Relaxed structures: Im-3m Ta(110) on Pnma BaSi2O5(100)

14 cells of Ta(110) on 3 of BaSi2O5(100), with [1-10] along [01-1]; the film is strained by +2.7% and −4.6% in the plane and +0.9% along its normal. The learned potential PET-MAD placed the film on the substrate, for up to three pairs of terminations. DFT then relaxed up to 6 Å on each side of the interface, with the rest of the substrate held and the rest of the film rigid, and the same atoms of each slab alone.

The interface (Ba18O90Si36Ta70), relaxed in r2SCAN+rVV10:
214
Lattice="4.5807 7.658 0 -9.1613 7.658 0 0 0 44.8" pbc="T T F"
Ba -1.319 1.917 7.045
Ba -5.899 9.575 7.045
Ba -1.319 9.575 7.045
O -3.396 3.424 7.393
O 1.185 3.424 7.393
O -7.978 8.065 7.39
O -3.397 8.065 7.39
O 1.184 8.065 7.39
O -3.396 11.082 7.393
O -4.376 5.745 8.365
O 0.204 5.745 8.365
O -4.376 13.403 8.365
Si -3.928 4.213 8.648
Si 0.653 4.213 8.648
Si -8.508 7.277 8.647
Si -3.927 7.277 8.647
Si 0.653 7.277 8.647
Si -3.928 11.871 8.648
O -0.703 3.428 9.174
O -5.281 8.063 9.175
O -0.7 8.063 9.175
O 3.881 8.063 9.175
O -5.284 11.086 9.174
O -0.703 11.086 9.174
O -2.992 4.273 9.999
O 1.588 4.273 9.999
O -7.569 7.214 9.995
O -2.988 7.214 9.995
O 1.592 7.214 9.995
O -2.992 11.931 9.999
Si -1.661 3.472 10.498
Si -6.241 8.017 10.498
Si -1.66 8.017 10.498
Si 2.921 8.017 10.498
Si -6.242 11.13 10.498
Si -1.661 11.13 10.498
O -2.102 1.915 10.778
O -6.683 9.573 10.778
O -2.103 9.573 10.778
O -1.083 4.107 11.819
O -5.664 7.38 11.819
O -1.083 7.38 11.819
O 3.498 7.38 11.819
O -5.664 11.765 11.819
O -1.083 11.765 11.819
Ba -3.584 5.744 12.389
Ba 0.996 5.744 12.389
Ba -3.584 13.402 12.389
Ba -0.996 1.914 13.564
Ba -5.577 9.572 13.564
Ba -0.996 9.573 13.564
O -3.498 3.551 14.134
O 1.083 3.551 14.134
O -8.078 7.936 14.134
O -3.498 7.936 14.134
O 1.083 7.936 14.134
O -3.498 11.209 14.134
O -2.433 5.744 15.156
O 2.148 5.744 15.156
O -2.433 13.402 15.156
Si -2.912 4.201 15.45
Si 1.668 4.201 15.45
Si -7.493 7.286 15.45
Si -2.912 7.286 15.45
Si 1.669 7.286 15.45
Si -2.912 11.859 15.45
O -1.591 3.376 15.946
O -6.171 8.111 15.946
O -1.591 8.111 15.946
O 2.99 8.111 15.946
O -6.171 11.034 15.946
O -1.591 11.034 15.946
O -3.881 4.282 16.766
O 0.7 4.282 16.766
O -8.462 7.205 16.766
O -3.881 7.205 16.766
O 0.7 7.205 16.766
O -3.881 11.94 16.766
Si -0.622 3.457 17.262
Si -5.202 8.03 17.262
Si -0.622 8.03 17.262
Si 3.959 8.03 17.262
Si -5.202 11.115 17.262
Si -0.622 11.115 17.262
O -0.142 1.915 17.556
O -4.723 9.572 17.556
O -0.142 9.572 17.556
O -1.207 4.107 18.578
O -5.788 7.38 18.578
O -1.207 7.38 18.578
O 3.373 7.38 18.578
O -5.788 11.765 18.578
O -1.207 11.765 18.578
Ba -3.287 5.744 19.148
Ba 1.294 5.744 19.148
Ba -3.287 13.402 19.148
Ba -1.294 1.915 20.323
Ba -5.875 9.572 20.323
Ba -1.294 9.572 20.323
O 1.015 7.932 20.727
O -8.079 8.033 20.749
O -3.498 7.981 20.721
O 1.46 3.67 20.909
O -3.097 3.477 21.406
O -3.419 10.983 21.377
O -3.981 13.432 21.995
O 0.326 5.712 22.072
Si 0.496 7.347 22.102
Si -8.563 7.408 22.12
O -3.677 5.857 22.245
Si -3.929 7.468 22.156
Si 1.034 4.237 22.317
O -5.505 7.849 22.426
O 3.649 7.915 22.41
O -0.968 8.007 22.438
Si -3.529 11.968 22.608
Si -3.229 4.35 22.716
O 0.045 3.18 23.065
O 2.182 4.516 23.448
O 1.328 7.725 23.433
O -7.809 7.81 23.5
O -3.276 8.108 23.5
O -2.161 12.249 23.478
O -4.316 3.893 23.834
O -1.956 4.497 23.779
Si 2.877 8.034 23.86
Si -6.248 8.142 23.883
Si -1.701 8.276 23.898
O -4.519 11.618 23.873
O -6.241 9.731 24.182
O -1.785 1.912 24.347
Si -0.975 3.291 24.348
O -1.579 9.818 24.288
Si -6.01 11.298 24.447
Si -1.2 11.349 24.464
O 3.331 7.001 24.943
O -5.809 7.188 25.046
O -1.306 7.25 25.007
Ba -3.576 6.097 25.549
Ba 0.86 6.074 25.48
Ba -3.583 13.656 25.606
O -0.303 3.611 25.775
O -6.231 11.817 25.952
O -1.241 11.848 25.99
Ta -0.157 3.341 27.894
Ta -6.447 11.95 28.032
Ta -1.073 11.547 28.065
Ta -0.665 8.768 28.508
Ta -6.219 9.311 28.513
Ta 1.896 9.814 28.471
Ta -3.611 10.383 28.542
Ta 0.315 0.641 28.588
Ta -5.874 6.61 28.63
Ta 2.326 7.067 28.596
Ta -2.971 4.858 28.66
Ta -0.298 5.968 28.672
Ta -3.234 7.657 28.672
Ta -3.883 13.129 28.745
Ta 1.444 2.509 30.691
Ta 0.463 10.671 30.739
Ta -1.176 1.394 30.777
Ta -1.444 4.091 30.79
Ta 1.176 5.204 30.79
Ta -4.434 5.761 30.84
Ta 3.76 6.327 30.837
Ta -7.364 7.439 30.848
Ta 0.822 7.936 30.816
Ta -4.758 8.519 30.829
Ta -2.13 9.598 30.78
Ta -5.093 11.226 30.773
Ta -2.435 12.313 30.838
Ta -1.782 6.842 30.859
Ta 0.322 0.575 33.16
Ta -2.622 2.216 33.16
Ta -0.005 3.31 33.16
Ta 2.613 4.404 33.16
Ta -2.95 4.951 33.16
Ta -0.332 6.045 33.16
Ta -5.894 6.592 33.16
Ta 2.285 7.139 33.16
Ta -3.277 7.686 33.16
Ta -0.659 8.78 33.16
Ta -6.222 9.327 33.16
Ta -3.604 10.421 33.16
Ta -0.987 11.515 33.16
Ta -3.931 13.156 33.16
Ta -1.149 1.399 35.533
Ta 1.468 2.493 35.533
Ta -1.476 4.134 35.533
Ta 1.141 5.228 35.533
Ta -4.421 5.775 35.533
Ta 3.759 6.322 35.533
Ta -1.804 6.869 35.533
Ta -7.366 7.416 35.533
Ta 0.814 7.963 35.533
Ta -4.748 8.51 35.533
Ta -2.131 9.604 35.533
Ta 0.487 10.698 35.533
Ta -5.075 11.245 35.533
Ta -2.458 12.339 35.533
Ta 0.323 0.582 37.754
Ta -2.621 2.223 37.754
Ta -0.004 3.317 37.754
Ta 2.614 4.411 37.754
Ta -2.949 4.958 37.754
Ta -0.331 6.052 37.754
Ta -5.893 6.599 37.754
Ta 2.286 7.146 37.754
Ta -3.276 7.693 37.754
Ta -0.658 8.787 37.754
Ta -6.22 9.334 37.754
Ta -3.603 10.428 37.754
Ta -0.985 11.522 37.754
Ta -3.93 13.163 37.754

The strained slab of Im-3m Ta(110) alone (Ta70), relaxed in r2SCAN+rVV10:
70
Lattice="4.5807 7.658 0 -9.1613 7.658 0 0 0 22.4" pbc="T T F"
Ta 0.314 0.572 6.604
Ta -2.631 2.213 6.604
Ta -0.013 3.307 6.604
Ta 2.604 4.401 6.604
Ta -2.958 4.948 6.604
Ta -0.341 6.042 6.604
Ta -5.902 6.589 6.604
Ta 2.277 7.136 6.604
Ta -3.285 7.683 6.604
Ta -0.667 8.777 6.604
Ta -6.231 9.324 6.604
Ta -3.613 10.418 6.604
Ta -0.995 11.512 6.604
Ta -3.939 13.153 6.604
Ta -1.159 1.391 8.849
Ta 1.458 2.485 8.849
Ta -1.487 4.126 8.849
Ta 1.131 5.22 8.849
Ta -4.431 5.767 8.849
Ta 3.748 6.314 8.849
Ta -1.814 6.861 8.849
Ta -7.376 7.408 8.849
Ta 0.804 7.955 8.849
Ta -4.759 8.502 8.849
Ta -2.141 9.596 8.849
Ta 0.476 10.69 8.849
Ta -5.086 11.237 8.849
Ta -2.468 12.331 8.849
Ta 0.312 0.568 11.201
Ta -2.633 2.209 11.201
Ta -0.015 3.303 11.201
Ta 2.602 4.397 11.201
Ta -2.96 4.944 11.201
Ta -0.342 6.038 11.201
Ta -5.905 6.585 11.201
Ta 2.275 7.132 11.201
Ta -3.287 7.679 11.201
Ta -0.669 8.773 11.201
Ta -6.232 9.32 11.201
Ta -3.614 10.414 11.201
Ta -0.997 11.508 11.201
Ta -3.941 13.149 11.201
Ta -1.159 1.392 13.575
Ta 1.458 2.486 13.575
Ta -1.487 4.127 13.575
Ta 1.131 5.221 13.575
Ta -4.431 5.768 13.575
Ta 3.748 6.315 13.575
Ta -1.814 6.862 13.575
Ta -7.376 7.409 13.575
Ta 0.804 7.956 13.575
Ta -4.758 8.503 13.575
Ta -2.141 9.597 13.575
Ta 0.476 10.691 13.575
Ta -5.086 11.238 13.575
Ta -2.468 12.332 13.575
Ta 0.313 0.574 15.795
Ta -2.632 2.215 15.795
Ta -0.014 3.309 15.795
Ta 2.603 4.403 15.795
Ta -2.959 4.95 15.795
Ta -0.341 6.044 15.795
Ta -5.903 6.591 15.795
Ta 2.276 7.138 15.795
Ta -3.286 7.685 15.795
Ta -0.669 8.779 15.795
Ta -6.231 9.326 15.795
Ta -3.613 10.42 15.795
Ta -0.996 11.514 15.795
Ta -3.94 13.155 15.795
